Relaxed structures from a DFT study of an adlayer of CO on Mo(111)

They can include metastable forms and reference structures, such as a clean host or a free molecule. Learned potentials proposed many of the starting structures, and made any amorphous part.

A slab (C14Mo84O14), relaxed in rev-vdW-DF2 with the first 42 atoms held:
112
Lattice="11.7814 0 0 -5.8907 10.203 0 0 0 27.5" pbc="T T F"
Mo 9.257 0.486 6
Mo 1.683 1.943 6
Mo 5.891 3.401 6
Mo -1.683 4.859 6
Mo 2.525 6.316 6
Mo 6.732 7.774 6
Mo -0.841 9.231 6
Mo 6.732 0.972 6.909
Mo -0.841 2.429 6.909
Mo 3.366 3.887 6.909
Mo 7.574 5.344 6.909
Mo 0 6.802 6.909
Mo 4.208 8.26 6.909
Mo -3.366 9.717 6.909
Mo 0 0 7.818
Mo 4.208 1.458 7.818
Mo 8.415 2.915 7.818
Mo 0.842 4.373 7.818
Mo 5.049 5.83 7.818
Mo -2.525 7.288 7.818
Mo 1.683 8.745 7.818
Mo 9.257 0.486 8.727
Mo 1.683 1.943 8.727
Mo 5.891 3.401 8.727
Mo -1.683 4.859 8.727
Mo 2.525 6.316 8.727
Mo 6.732 7.774 8.727
Mo -0.841 9.231 8.727
Mo 6.732 0.972 9.636
Mo -0.841 2.429 9.636
Mo 3.366 3.887 9.636
Mo 7.574 5.344 9.636
Mo 0 6.802 9.636
Mo 4.208 8.26 9.636
Mo -3.366 9.717 9.636
Mo 0 0 10.545
Mo 4.208 1.458 10.545
Mo 8.415 2.915 10.545
Mo 0.842 4.373 10.545
Mo 5.049 5.83 10.545
Mo -2.525 7.288 10.545
Mo 1.683 8.745 10.545
Mo 1.675 1.927 11.445
Mo 9.249 0.476 11.477
Mo 5.889 3.408 11.47
Mo -1.678 4.855 11.456
Mo 2.523 6.332 11.48
Mo 6.73 7.764 11.474
Mo -0.839 9.226 11.478
Mo -0.858 2.44 12.339
Mo 3.368 3.894 12.306
Mo 4.219 8.273 12.348
Mo -3.353 9.701 12.341
Mo 6.717 0.961 12.362
Mo 7.584 5.351 12.356
Mo 0.001 6.782 12.377
Mo 4.181 1.474 13.26
Mo 8.397 2.9 13.257
Mo 0.883 4.344 13.258
Mo 5.018 5.827 13.32
Mo -2.503 7.268 13.284
Mo 1.689 8.751 13.329
Mo 5.868 10.18 13.286
Mo 1.688 1.94 14.091
Mo 9.248 0.497 14.219
Mo 5.899 3.41 14.196
Mo 2.552 6.359 14.216
Mo 6.74 7.808 14.208
Mo -0.851 9.206 14.229
Mo -1.689 4.87 14.296
Mo 6.615 1.028 15.013
Mo -0.797 2.433 14.951
Mo 3.392 3.896 15.046
Mo 7.471 5.346 14.969
Mo 0.129 6.692 15.025
Mo -3.33 9.741 14.983
Mo 4.21 8.281 15.102
Mo 0.171 0.202 16.037
Mo 4.127 1.51 15.999
Mo 0.959 4.316 15.984
Mo 1.575 8.914 16.032
Mo 8.457 2.933 16.085
Mo 5.146 5.986 16.063
Mo -2.517 7.237 16.07
C -2.335 4.939 16.334
C -0.513 8.097 16.447
C 7.226 6.856 16.512
C 8.099 0.929 16.602
C 0.306 2.176 16.744
C 2.055 0.632 16.771
C 3.66 4.469 16.918
C 3.65 7.947 17.015
O -2.098 5.546 17.415
C 0.892 5.761 17.429
O -0.008 8.754 17.416
O 8.255 0.089 17.51
C 7.256 3.765 17.484
O 6.41 6.923 17.476
O 2.766 1.167 17.642
C 5.43 1.386 17.579
O 0.691 2.962 17.634
C 9.491 2.627 17.791
C -2.803 8.308 17.774
O 4.05 5.011 17.919
C 5.604 9.872 17.968
O 3.345 7.748 18.131
O 6.707 4.197 18.404
O 0.9 6.317 18.443
O 5.907 1.298 18.624
O -2.933 8.74 18.828
O 9.902 2.457 18.851
O 5.451 9.684 19.09

A slab (C14Mo84O14), relaxed in rev-vdW-DF2 with the first 42 atoms held:
112
Lattice="11.7814 0 0 -5.8907 10.203 0 0 0 27.5" pbc="T T F"
Mo 9.257 0.486 6
Mo 1.683 1.943 6
Mo 5.891 3.401 6
Mo -1.683 4.859 6
Mo 2.525 6.316 6
Mo 6.732 7.774 6
Mo -0.841 9.231 6
Mo 6.732 0.972 6.909
Mo -0.841 2.429 6.909
Mo 3.366 3.887 6.909
Mo 7.574 5.344 6.909
Mo 0 6.802 6.909
Mo 4.208 8.26 6.909
Mo -3.366 9.717 6.909
Mo 0 0 7.818
Mo 4.208 1.458 7.818
Mo 8.415 2.915 7.818
Mo 0.842 4.373 7.818
Mo 5.049 5.83 7.818
Mo -2.525 7.288 7.818
Mo 1.683 8.745 7.818
Mo 9.257 0.486 8.727
Mo 1.683 1.943 8.727
Mo 5.891 3.401 8.727
Mo -1.683 4.859 8.727
Mo 2.525 6.316 8.727
Mo 6.732 7.774 8.727
Mo -0.841 9.231 8.727
Mo 6.732 0.972 9.636
Mo -0.841 2.429 9.636
Mo 3.366 3.887 9.636
Mo 7.574 5.344 9.636
Mo 0 6.802 9.636
Mo 4.208 8.26 9.636
Mo -3.366 9.717 9.636
Mo 0 0 10.545
Mo 4.208 1.458 10.545
Mo 8.415 2.915 10.545
Mo 0.842 4.373 10.545
Mo 5.049 5.83 10.545
Mo -2.525 7.288 10.545
Mo 1.683 8.745 10.545
Mo 9.272 0.497 11.468
Mo 1.703 1.935 11.474
Mo 5.88 3.398 11.47
Mo -1.672 4.85 11.47
Mo 2.527 6.305 11.472
Mo 6.725 7.764 11.468
Mo -0.845 9.231 11.456
Mo 6.736 0.971 12.341
Mo 7.565 5.327 12.318
Mo -0.001 6.812 12.345
Mo 4.181 8.245 12.335
Mo -0.816 2.44 12.377
Mo 3.342 3.905 12.359
Mo -3.369 9.713 12.351
Mo 4.213 1.462 13.322
Mo 8.442 2.902 13.277
Mo 0.855 4.36 13.316
Mo 5.023 5.816 13.326
Mo -2.532 7.246 13.288
Mo 1.71 8.754 13.257
Mo 5.892 10.188 13.278
Mo 9.292 0.5 14.185
Mo 5.854 3.402 14.186
Mo -1.676 4.862 14.182
Mo 6.656 7.761 14.16
Mo -0.843 9.259 14.231
Mo 1.703 1.967 14.315
Mo 2.452 6.342 14.253
Mo -3.372 9.606 14.944
Mo 6.821 1.015 14.966
Mo -0.858 2.388 15.032
Mo 7.521 5.284 14.963
Mo -0.08 6.898 14.993
Mo 3.369 3.888 15.097
Mo 4.237 8.277 15.097
Mo 4.288 1.381 16.008
Mo 8.33 3.085 15.989
Mo 4.884 5.996 16.048
Mo -2.767 7.23 16.012
Mo 1.65 8.885 16.026
Mo 0.125 0.012 16.057
Mo 0.618 4.649 16.146
C 1.98 1.092 16.35
C 2.584 5.52 16.418
C -0.31 9.6 16.378
C 6.259 2.334 16.486
C -1.287 3.712 16.606
C 7.082 6.267 16.709
C -0.859 6.066 16.777
C -3.992 8.551 16.914
C 3.955 3.5 17.036
C 4.274 8.628 17.122
C 8.05 0.108 17.362
O 2.606 1.339 17.417
O 6.758 2.991 17.435
O 3.242 6.032 17.386
O -1.008 9.972 17.352
O 9.608 3.711 17.513
C -0.373 1.171 17.645
O 6.266 6.33 17.649
O -1.624 6.41 17.693
O -4.754 9.019 17.732
C 1.247 7.941 17.801
C 0.913 4.336 18.149
O 8.328 0.815 18.236
O 4.16 3.607 18.18
O 4.326 8.6 18.294
O -0.539 1.641 18.683
O 1.01 7.577 18.863
O 1.067 4.245 19.279

A slab (C14Mo84O14), relaxed in rev-vdW-DF2 with the first 42 atoms held:
112
Lattice="11.7814 0 0 -5.8907 10.203 0 0 0 27.5" pbc="T T F"
Mo 9.257 0.486 6
Mo 1.683 1.943 6
Mo 5.891 3.401 6
Mo -1.683 4.859 6
Mo 2.525 6.316 6
Mo 6.732 7.774 6
Mo -0.841 9.231 6
Mo 6.732 0.972 6.909
Mo -0.841 2.429 6.909
Mo 3.366 3.887 6.909
Mo 7.574 5.344 6.909
Mo 0 6.802 6.909
Mo 4.208 8.26 6.909
Mo -3.366 9.717 6.909
Mo 0 0 7.818
Mo 4.208 1.458 7.818
Mo 8.415 2.915 7.818
Mo 0.842 4.373 7.818
Mo 5.049 5.83 7.818
Mo -2.525 7.288 7.818
Mo 1.683 8.745 7.818
Mo 9.257 0.486 8.727
Mo 1.683 1.943 8.727
Mo 5.891 3.401 8.727
Mo -1.683 4.859 8.727
Mo 2.525 6.316 8.727
Mo 6.732 7.774 8.727
Mo -0.841 9.231 8.727
Mo 6.732 0.972 9.636
Mo -0.841 2.429 9.636
Mo 3.366 3.887 9.636
Mo 7.574 5.344 9.636
Mo 0 6.802 9.636
Mo 4.208 8.26 9.636
Mo -3.366 9.717 9.636
Mo 0 0 10.545
Mo 4.208 1.458 10.545
Mo 8.415 2.915 10.545
Mo 0.842 4.373 10.545
Mo 5.049 5.83 10.545
Mo -2.525 7.288 10.545
Mo 1.683 8.745 10.545
Mo 1.677 1.928 11.445
Mo -1.671 4.859 11.442
Mo 9.248 0.47 11.468
Mo 5.885 3.404 11.467
Mo 2.529 6.329 11.487
Mo 6.729 7.763 11.479
Mo -0.838 9.229 11.478
Mo -0.863 2.44 12.338
Mo 3.373 3.897 12.332
Mo 7.581 5.344 12.336
Mo 6.707 0.963 12.369
Mo 0.007 6.78 12.377
Mo 4.217 8.276 12.361
Mo -3.354 9.703 12.352
Mo 8.397 2.908 13.219
Mo 4.168 1.476 13.278
Mo 0.888 4.33 13.261
Mo 5.035 5.819 13.33
Mo -2.5 7.269 13.274
Mo 1.683 8.752 13.321
Mo 5.881 10.196 13.267
Mo 1.679 1.942 14.102
Mo 9.226 0.502 14.225
Mo 5.879 3.403 14.206
Mo 2.566 6.341 14.235
Mo 6.729 7.786 14.232
Mo -0.854 9.201 14.243
Mo -1.682 4.859 14.267
Mo -0.816 2.419 14.934
Mo 7.529 5.366 14.931
Mo 6.581 1.013 15.033
Mo 0.146 6.666 15.013
Mo 4.241 8.324 15.041
Mo -3.35 9.727 14.984
Mo 3.341 3.877 15.128
Mo 0.135 0.183 16.026
Mo 4.106 1.461 16.023
Mo 8.372 2.909 16.01
Mo 0.896 4.296 16.012
Mo 1.615 8.89 15.991
Mo 5.075 5.77 16.076
Mo -2.461 7.237 16.072
C -2.25 4.89 16.29
C -0.464 8.115 16.42
C 8.252 0.872 16.497
C 7.305 6.877 16.533
C 6.727 3.996 16.603
C 3.644 7.411 16.709
C 1.985 0.57 16.823
C 0.123 2.096 16.831
C 3.255 3.89 17.16
O 8.4 0.036 17.425
O -2.074 5.48 17.385
O 6.467 6.924 17.437
O 0.06 8.746 17.403
O 5.931 4.329 17.486
C 0.823 5.721 17.485
C 5.461 1.371 17.576
O 2.717 1.083 17.678
O 0.422 2.94 17.686
O 3.644 6.71 17.698
C -2.747 8.265 17.796
C 5.38 9.654 17.837
C 9.003 2.799 17.946
O 3.242 3.87 18.326
O 0.813 6.293 18.487
O 6.008 1.335 18.589
O -2.891 8.68 18.856
O 5.111 9.346 18.911
O 9.285 2.703 19.053

A slab (C17Mo84O17), relaxed in rev-vdW-DF2 with the first 42 atoms held:
118
Lattice="11.7814 0 0 -5.8907 10.203 0 0 0 27.5" pbc="T T F"
Mo 9.257 0.486 6
Mo 1.683 1.943 6
Mo 5.891 3.401 6
Mo -1.683 4.859 6
Mo 2.525 6.316 6
Mo 6.732 7.774 6
Mo -0.841 9.231 6
Mo 6.732 0.972 6.909
Mo -0.841 2.429 6.909
Mo 3.366 3.887 6.909
Mo 7.574 5.344 6.909
Mo 0 6.802 6.909
Mo 4.208 8.26 6.909
Mo -3.366 9.717 6.909
Mo 0 0 7.818
Mo 4.208 1.458 7.818
Mo 8.415 2.915 7.818
Mo 0.842 4.373 7.818
Mo 5.049 5.83 7.818
Mo -2.525 7.288 7.818
Mo 1.683 8.745 7.818
Mo 9.257 0.486 8.727
Mo 1.683 1.943 8.727
Mo 5.891 3.401 8.727
Mo -1.683 4.859 8.727
Mo 2.525 6.316 8.727
Mo 6.732 7.774 8.727
Mo -0.841 9.231 8.727
Mo 6.732 0.972 9.636
Mo -0.841 2.429 9.636
Mo 3.366 3.887 9.636
Mo 7.574 5.344 9.636
Mo 0 6.802 9.636
Mo 4.208 8.26 9.636
Mo -3.366 9.717 9.636
Mo 0 0 10.545
Mo 4.208 1.458 10.545
Mo 8.415 2.915 10.545
Mo 0.842 4.373 10.545
Mo 5.049 5.83 10.545
Mo -2.525 7.288 10.545
Mo 1.683 8.745 10.545
Mo 1.673 1.948 11.446
Mo 9.244 0.486 11.478
Mo 5.89 3.404 11.469
Mo -1.694 4.858 11.47
Mo 2.522 6.317 11.459
Mo 6.726 7.776 11.477
Mo -0.846 9.233 11.47
Mo 3.361 3.886 12.329
Mo 6.736 0.975 12.372
Mo -0.834 2.401 12.351
Mo 7.565 5.335 12.367
Mo 0.017 6.802 12.351
Mo 4.211 8.252 12.353
Mo -3.366 9.712 12.356
Mo 11.764 0.016 13.265
Mo 4.189 1.474 13.281
Mo 8.415 2.908 13.294
Mo 0.787 4.362 13.27
Mo 5.054 5.838 13.296
Mo -2.515 7.287 13.254
Mo 1.661 8.74 13.28
Mo 9.293 0.43 14.239
Mo 1.667 1.914 14.225
Mo -1.644 4.844 14.197
Mo 2.548 6.344 14.222
Mo 6.748 7.771 14.191
Mo -0.796 9.218 14.219
Mo 5.88 3.374 14.266
Mo 3.249 3.954 14.907
Mo 6.746 0.938 15.009
Mo 7.756 5.345 15.006
Mo -0.031 6.731 15.035
Mo 4.249 8.242 15.009
Mo -3.327 9.681 14.967
Mo -0.949 2.487 15.09
Mo 8.296 2.737 16.024
Mo 1.027 4.316 15.991
Mo -2.406 7.292 16.01
Mo 0.162 0.045 16.096
C 4.929 3.799 16.129
Mo 5.398 5.777 16.119
Mo 1.83 8.628 16.145
Mo 4.274 1.371 16.183
C 0.836 2.075 16.365
C 1.644 6.495 16.418
C 5.716 8.173 16.479
C -1.811 9.512 16.484
C 8.145 0.444 16.575
C 7.076 4.511 16.804
C -1.399 3.221 16.936
O 3.931 3.301 16.875
C -0.847 6.3 17.074
O 1.272 2.773 17.362
O 1.895 5.671 17.356
O 6.039 7.357 17.386
O 8.603 1.176 17.482
O -1.695 8.739 17.468
C -4.481 9.64 17.526
C 5.676 1.222 17.608
C 3.206 8.337 17.568
O 7.337 3.719 17.718
C -3.251 6.52 17.713
C 11.137 0.489 17.94
C 0.921 8.606 17.996
C 3.37 1.28 18.068
O -1.468 3.494 18.071
C 4.641 5.415 18.057
O -0.542 5.949 18.151
O -4.051 9.229 18.52
O 6.229 1.205 18.625
O 3.755 8.186 18.577
O -3.469 6.202 18.796
O 10.924 0.73 19.039
O 0.634 8.523 19.101
O 3.137 1.394 19.18
O 4.428 5.202 19.156

A slab (C17Mo84O17), relaxed in rev-vdW-DF2 with the first 42 atoms held:
118
Lattice="11.7814 0 0 -5.8907 10.203 0 0 0 27.5" pbc="T T F"
Mo 9.257 0.486 6
Mo 1.683 1.943 6
Mo 5.891 3.401 6
Mo -1.683 4.859 6
Mo 2.525 6.316 6
Mo 6.732 7.774 6
Mo -0.841 9.231 6
Mo 6.732 0.972 6.909
Mo -0.841 2.429 6.909
Mo 3.366 3.887 6.909
Mo 7.574 5.344 6.909
Mo 0 6.802 6.909
Mo 4.208 8.26 6.909
Mo -3.366 9.717 6.909
Mo 0 0 7.818
Mo 4.208 1.458 7.818
Mo 8.415 2.915 7.818
Mo 0.842 4.373 7.818
Mo 5.049 5.83 7.818
Mo -2.525 7.288 7.818
Mo 1.683 8.745 7.818
Mo 9.257 0.486 8.727
Mo 1.683 1.943 8.727
Mo 5.891 3.401 8.727
Mo -1.683 4.859 8.727
Mo 2.525 6.316 8.727
Mo 6.732 7.774 8.727
Mo -0.841 9.231 8.727
Mo 6.732 0.972 9.636
Mo -0.841 2.429 9.636
Mo 3.366 3.887 9.636
Mo 7.574 5.344 9.636
Mo 0 6.802 9.636
Mo 4.208 8.26 9.636
Mo -3.366 9.717 9.636
Mo 0 0 10.545
Mo 4.208 1.458 10.545
Mo 8.415 2.915 10.545
Mo 0.842 4.373 10.545
Mo 5.049 5.83 10.545
Mo -2.525 7.288 10.545
Mo 1.683 8.745 10.545
Mo 5.886 3.402 11.43
Mo 9.257 0.493 11.484
Mo 1.685 1.925 11.462
Mo -1.69 4.845 11.462
Mo 2.532 6.333 11.47
Mo 6.743 7.756 11.47
Mo -0.828 9.222 11.45
Mo -0.832 2.407 12.344
Mo 3.334 3.891 12.328
Mo 0.001 6.822 12.326
Mo 6.731 0.997 12.397
Mo 7.558 5.316 12.385
Mo 4.197 8.276 12.376
Mo -3.353 9.678 12.364
Mo 4.207 1.403 13.241
Mo 0.829 4.356 13.225
Mo 8.449 2.929 13.317
Mo 5.05 5.86 13.275
Mo -2.532 7.202 13.288
Mo 1.683 8.805 13.299
Mo 5.909 10.154 13.264
Mo 5.719 3.454 14.085
Mo 1.682 1.925 14.209
Mo -1.653 4.827 14.154
Mo 2.502 6.325 14.194
Mo 6.683 7.73 14.24
Mo 9.262 0.536 14.269
Mo -0.806 9.269 14.297
Mo 0.012 6.836 14.922
Mo -0.782 2.369 14.996
Mo 3.321 3.835 14.98
Mo -3.307 9.542 14.963
Mo 6.842 1.13 15.099
Mo 4.087 8.357 15.061
Mo 7.601 5.188 15.255
C 6.723 3.102 15.867
Mo 4.118 1.493 16.012
Mo 4.938 5.955 15.97
Mo -2.521 7.186 15.988
Mo -5.801 10.142 15.97
Mo 0.792 4.515 16.087
Mo 1.604 8.848 16.228
Mo 8.738 3.059 16.318
C -0.475 9.78 16.294
C 2.166 0.817 16.443
C 2.755 5.266 16.44
C 5.756 7.764 16.508
O 6.01 2.266 16.718
C -0.57 5.965 16.715
C -0.88 3.528 16.763
C 7.949 5.701 17.236
C 10.547 0.703 17.304
C 3.318 8.435 17.322
O 4.911 0.021 17.369
O 1.375 0.923 17.416
O 3.235 5.914 17.405
O 6.26 8.459 17.405
C 3.536 2.613 17.595
O -1.328 6.322 17.622
C -2.986 8.427 17.568
O -1.64 3.576 17.767
C 5.429 5.14 17.806
C 1.009 7.771 17.819
C 1.555 10.043 17.831
C 0.937 4.408 18.108
O 10.046 1.012 18.303
C 7.894 2.843 18.309
O 7.979 5.768 18.406
O 3.815 8.364 18.378
O -3.069 8.898 18.611
O 3.333 3.005 18.658
O 7.36 0.288 18.887
O 5.499 4.791 18.895
O 0.841 7.349 18.877
O 0.896 4.381 19.253
O 7.617 2.97 19.402

A slab (C21Mo84O21), relaxed in rev-vdW-DF2 with the first 42 atoms held:
126
Lattice="11.7814 0 0 -5.8907 10.203 0 0 0 27.5" pbc="T T F"
Mo 9.257 0.486 6
Mo 1.683 1.943 6
Mo 5.891 3.401 6
Mo -1.683 4.859 6
Mo 2.525 6.316 6
Mo 6.732 7.774 6
Mo -0.841 9.231 6
Mo 6.732 0.972 6.909
Mo -0.841 2.429 6.909
Mo 3.366 3.887 6.909
Mo 7.574 5.344 6.909
Mo 0 6.802 6.909
Mo 4.208 8.26 6.909
Mo -3.366 9.717 6.909
Mo 0 0 7.818
Mo 4.208 1.458 7.818
Mo 8.415 2.915 7.818
Mo 0.842 4.373 7.818
Mo 5.049 5.83 7.818
Mo -2.525 7.288 7.818
Mo 1.683 8.745 7.818
Mo 9.257 0.486 8.727
Mo 1.683 1.943 8.727
Mo 5.891 3.401 8.727
Mo -1.683 4.859 8.727
Mo 2.525 6.316 8.727
Mo 6.732 7.774 8.727
Mo -0.841 9.231 8.727
Mo 6.732 0.972 9.636
Mo -0.841 2.429 9.636
Mo 3.366 3.887 9.636
Mo 7.574 5.344 9.636
Mo 0 6.802 9.636
Mo 4.208 8.26 9.636
Mo -3.366 9.717 9.636
Mo 0 0 10.545
Mo 4.208 1.458 10.545
Mo 8.415 2.915 10.545
Mo 0.842 4.373 10.545
Mo 5.049 5.83 10.545
Mo -2.525 7.288 10.545
Mo 1.683 8.745 10.545
Mo 9.252 0.487 11.476
Mo 1.678 1.944 11.476
Mo 5.886 3.402 11.476
Mo -1.688 4.859 11.476
Mo 2.52 6.317 11.476
Mo 6.727 7.775 11.476
Mo -0.847 9.232 11.476
Mo 6.734 0.964 12.351
Mo -0.84 2.421 12.351
Mo 3.368 3.879 12.351
Mo 7.575 5.336 12.352
Mo 0.002 6.794 12.351
Mo 4.21 8.252 12.351
Mo -3.364 9.709 12.351
Mo 11.766 -0.001 13.276
Mo 4.192 1.456 13.276
Mo 8.4 2.914 13.276
Mo 0.826 4.372 13.276
Mo 5.034 5.829 13.276
Mo -2.54 7.287 13.276
Mo 1.668 8.744 13.276
Mo 9.286 0.479 14.216
Mo 1.712 1.936 14.216
Mo 5.919 3.394 14.217
Mo -1.654 4.851 14.217
Mo 2.554 6.309 14.216
Mo 6.761 7.766 14.216
Mo -0.813 9.224 14.216
Mo 6.748 0.952 14.983
Mo -0.825 2.41 14.984
Mo 3.382 3.867 14.983
Mo 7.59 5.324 14.984
Mo 0.016 6.782 14.984
Mo 4.224 8.24 14.984
Mo -3.35 9.697 14.984
Mo 8.64 2.882 16.15
Mo 5.275 5.797 16.15
Mo -2.299 7.254 16.149
Mo 1.909 8.713 16.149
Mo 4.433 1.424 16.15
Mo 1.068 4.339 16.15
Mo -5.665 10.169 16.15
C 8.284 0.849 16.361
C 0.711 2.307 16.361
C 4.917 3.764 16.361
C -2.655 5.221 16.361
C 1.552 6.679 16.36
C 5.761 8.136 16.361
C -1.814 9.594 16.361
O 8.595 0.09 17.332
C 5.937 0.734 17.295
O 1.021 1.547 17.332
C 10.146 2.191 17.291
O 5.228 3.006 17.333
C 2.571 3.65 17.296
O -2.343 4.463 17.332
C 6.781 5.106 17.293
O 1.864 5.921 17.332
C -0.793 6.565 17.293
O 6.072 7.377 17.332
C 3.415 8.022 17.29
O -1.503 8.835 17.332
C -4.16 9.48 17.294
C 3.727 1.172 18.123
C 7.936 2.63 18.124
C 0.36 4.088 18.123
C 4.57 5.545 18.123
C -3.004 7.003 18.122
C 1.205 8.46 18.122
C 5.41 9.917 18.124
O 6.342 0.568 18.376
O 10.55 2.023 18.373
O 2.975 3.483 18.377
O 7.184 4.941 18.375
O -0.389 6.4 18.375
O 3.818 7.855 18.372
O -3.756 9.313 18.375
O 3.676 1.045 19.254
O 7.885 2.503 19.255
O 0.306 3.96 19.253
O 4.518 5.417 19.254
O -3.056 6.875 19.253
O 1.155 8.333 19.253
O 5.359 9.789 19.255

A slab (C21Mo84O21), relaxed in rev-vdW-DF2 with the first 42 atoms held:
126
Lattice="11.7814 0 0 -5.8907 10.203 0 0 0 27.5" pbc="T T F"
Mo 9.257 0.486 6
Mo 1.683 1.943 6
Mo 5.891 3.401 6
Mo -1.683 4.859 6
Mo 2.525 6.316 6
Mo 6.732 7.774 6
Mo -0.841 9.231 6
Mo 6.732 0.972 6.909
Mo -0.841 2.429 6.909
Mo 3.366 3.887 6.909
Mo 7.574 5.344 6.909
Mo 0 6.802 6.909
Mo 4.208 8.26 6.909
Mo -3.366 9.717 6.909
Mo 0 0 7.818
Mo 4.208 1.458 7.818
Mo 8.415 2.915 7.818
Mo 0.842 4.373 7.818
Mo 5.049 5.83 7.818
Mo -2.525 7.288 7.818
Mo 1.683 8.745 7.818
Mo 9.257 0.486 8.727
Mo 1.683 1.943 8.727
Mo 5.891 3.401 8.727
Mo -1.683 4.859 8.727
Mo 2.525 6.316 8.727
Mo 6.732 7.774 8.727
Mo -0.841 9.231 8.727
Mo 6.732 0.972 9.636
Mo -0.841 2.429 9.636
Mo 3.366 3.887 9.636
Mo 7.574 5.344 9.636
Mo 0 6.802 9.636
Mo 4.208 8.26 9.636
Mo -3.366 9.717 9.636
Mo 0 0 10.545
Mo 4.208 1.458 10.545
Mo 8.415 2.915 10.545
Mo 0.842 4.373 10.545
Mo 5.049 5.83 10.545
Mo -2.525 7.288 10.545
Mo 1.683 8.745 10.545
Mo 9.251 0.485 11.476
Mo 1.677 1.943 11.476
Mo 5.885 3.4 11.476
Mo -1.689 4.858 11.476
Mo 2.519 6.315 11.476
Mo 6.727 7.773 11.476
Mo -0.847 9.231 11.476
Mo 6.733 0.961 12.351
Mo -0.84 2.419 12.351
Mo 3.367 3.877 12.351
Mo 7.575 5.334 12.351
Mo 0.002 6.792 12.351
Mo 4.209 8.249 12.351
Mo -3.365 9.707 12.351
Mo 4.191 1.453 13.276
Mo 8.398 2.91 13.275
Mo 0.825 4.369 13.276
Mo 5.032 5.826 13.276
Mo -2.541 7.284 13.275
Mo 1.666 8.741 13.276
Mo 5.874 10.199 13.276
Mo 9.284 0.475 14.216
Mo 1.711 1.932 14.216
Mo 5.918 3.389 14.216
Mo -1.656 4.847 14.215
Mo 2.553 6.305 14.216
Mo 6.759 7.762 14.216
Mo -0.814 9.22 14.216
Mo 6.747 0.946 14.983
Mo -0.828 2.405 14.984
Mo 3.382 3.861 14.985
Mo 7.587 5.319 14.981
Mo 0.014 6.777 14.986
Mo 4.222 8.235 14.983
Mo -3.352 9.692 14.984
Mo 8.637 2.876 16.147
Mo 1.065 4.332 16.148
Mo -2.303 7.248 16.145
Mo -5.668 10.164 16.146
Mo 4.431 1.416 16.15
Mo 5.274 5.789 16.151
Mo 1.907 8.705 16.15
C 8.281 0.841 16.362
C 0.71 2.297 16.36
C 4.919 3.756 16.362
C -2.663 5.213 16.36
C 1.558 6.67 16.359
C 5.755 8.129 16.361
C -1.812 9.584 16.359
O 8.592 0.084 17.333
C 5.936 0.724 17.293
O 1.02 1.538 17.331
C 10.146 2.183 17.286
O 5.228 2.996 17.332
C 2.575 3.634 17.283
O -2.35 4.456 17.332
C 6.771 5.101 17.303
O 1.866 5.911 17.33
C -0.785 6.547 17.271
O 6.066 7.372 17.332
C 3.411 8.018 17.297
O -1.503 8.823 17.33
C -4.158 9.464 17.281
C 3.724 1.156 18.122
C 7.933 2.621 18.119
C 0.364 4.074 18.123
C 4.558 5.536 18.121
C -2.997 6.989 18.121
C 1.196 8.447 18.121
C 5.412 9.91 18.121
O 6.338 0.555 18.375
O 10.546 2.015 18.37
O 2.973 3.462 18.367
O 7.177 4.932 18.383
O -0.391 6.378 18.358
O 3.815 7.85 18.378
O -3.76 9.293 18.365
O 7.881 2.489 19.249
O 3.669 1.022 19.252
O 0.313 3.942 19.253
O 4.499 5.403 19.25
O -3.043 6.857 19.251
O 1.139 8.314 19.25
O 5.362 9.781 19.252
